Relaxed point defects in Nb3Ti13N16 (Pm-3m)

Each is one defect in a periodic cell, named by the atoms that it adds and removes. Nearby atoms may have rearranged, and its site needn't be the most stable one. Unless it was free, the lattice is the bulk crystal's, which may come from another functional.

One N vacancy (N31Nb6Ti26), relaxed in r2SCAN:
63
Lattice="8.5415 0 0 0 8.5415 0 8.5415 8.5415 8.5415" pbc="T T T"
Nb 2.061 0 0
N 4.271 0 0
Nb 6.481 0 0
Nb 0 2.061 0
Ti 4.271 2.149 0
N 2.178 2.178 0
N 6.363 2.178 0
N 0 4.271 0
Ti 2.149 4.271 0
N 4.271 4.271 0
Ti 6.393 4.271 0
N 2.178 6.363 0
Ti 4.271 6.393 0
N 6.363 6.363 0
Nb 0 6.481 0
N 4.271 2.138 2.138
N 2.138 4.271 2.138
Ti 4.271 4.271 2.135
N 6.403 4.271 2.138
Ti 8.542 4.271 2.149
N 4.271 6.403 2.138
Ti 4.271 8.542 2.149
Nb 8.542 8.542 2.061
Ti 2.159 2.159 2.159
Ti 6.382 2.159 2.159
N 8.542 2.178 2.178
Ti 2.159 6.382 2.159
Ti 6.382 6.382 2.159
N 8.542 6.363 2.178
N 2.178 8.542 2.178
N 6.363 8.542 2.178
N 4.271 4.271 4.271
Ti 6.406 4.271 4.271
N 8.542 4.271 4.271
Ti 10.677 4.271 4.271
Ti 4.271 6.406 4.271
N 6.403 6.403 4.271
Ti 8.542 6.393 4.271
N 10.68 6.403 4.271
N 4.271 8.542 4.271
Ti 6.393 8.542 4.271
N 8.542 8.542 4.271
Ti 10.69 8.542 4.271
Ti 4.271 10.677 4.271
N 6.403 10.68 4.271
Ti 8.542 10.69 4.271
N 10.68 10.68 4.271
Ti 6.382 6.382 6.382
N 8.542 6.363 6.363
Ti 10.701 6.382 6.382
N 12.812 6.403 6.403
N 6.363 8.542 6.363
N 10.72 8.542 6.363
Ti 12.812 8.542 6.393
Ti 6.382 10.701 6.382
N 8.542 10.72 6.363
Ti 10.701 10.701 6.382
N 12.812 10.68 6.403
N 6.403 12.812 6.403
Ti 8.542 12.812 6.393
N 10.68 12.812 6.403
Ti 12.812 12.812 6.406
Nb 8.542 8.542 6.481
